Relaxed crystal structures

Cu2O (Pn-3m), relaxed in PBE:
{"group": "Pn-3m", "origin": 2, "cell": {"a": 4.298}, "sites": [["Cu", "4b", 0, 0, 0], ["O", "2a", 0.25, 0.25, 0.25]]}

Cu4O3 (I41/amd), relaxed in PBE:
{"group": "I4_1/amd", "origin": 2, "cell": {"a": 5.933, "c": 9.835}, "sites": [["Cu", "8c", 0, 0, 0], ["Cu", "8d", 0, 0, 0.5], ["O", "8e", 0, 0.25, 0.1114], ["O", "4b", 0, 0.25, 0.375]]}

CuO (P42/mmc), relaxed in PBE:
{"group": "P4_2/mmc", "cell": {"a": 2.949, "c": 5.151}, "sites": [["Cu", "2c", 0, 0.5, 0], ["O", "2e", 0, 0, 0.25]]}

Cu3O4 (Pm-3n), relaxed in PBE:
{"group": "Pm-3n", "cell": {"a": 5.322}, "sites": [["Cu", "6c", 0.25, 0, 0.5], ["O", "8e", 0.25, 0.25, 0.25]]}

CuO (P42/m), relaxed in PBE:
{"group": "P4_2/m", "cell": {"a": 5.485, "c": 5.531}, "sites": [["Cu", "2e", 0, 0, 0.25], ["Cu", "2c", 0, 0.5, 0], ["Cu", "4j", 0.4596, 0.2514, 0], ["O", "8k", 0.1886, 0.3117, 0.2343]]}

CuO (P6222), relaxed in PBE:
{"group": "P6_222", "cell": {"a": 3.003, "c": 7.804}, "sites": [["Cu", "3c", 0.5, 0, 0], ["O", "3b", 0, 0, 0.5]]}

CuO (I4/mmm), relaxed in PBE:
{"group": "I4/mmm", "cell": {"a": 2.77, "c": 6.069}, "sites": [["Cu", "2a", 0, 0, 0], ["O", "2b", 0, 0, 0.5]]}

CuO (I4/mmm), no spin, relaxed in PBE:
{"group": "I4/mmm", "cell": {"a": 2.765, "c": 6.217}, "sites": [["Cu", "2a", 0, 0, 0], ["O", "2b", 0, 0, 0.5]]}

Cu3O4 (Fd-3m), relaxed in PBE:
{"group": "Fd-3m", "origin": 2, "cell": {"a": 8.327}, "sites": [["Cu", "8a", 0.125, 0.125, 0.125], ["Cu", "16d", 0.5, 0.5, 0.5], ["O", "32e", 0.2595, 0.2595, 0.2595]]}

Cu2O3 (R-3c), relaxed in PBE:
{"group": "R-3c", "cell": {"a": 4.997, "c": 13.559}, "sites": [["Cu", "12c", 0, 0, 0.3487], ["O", "18e", 0.3054, 0, 0.25]]}
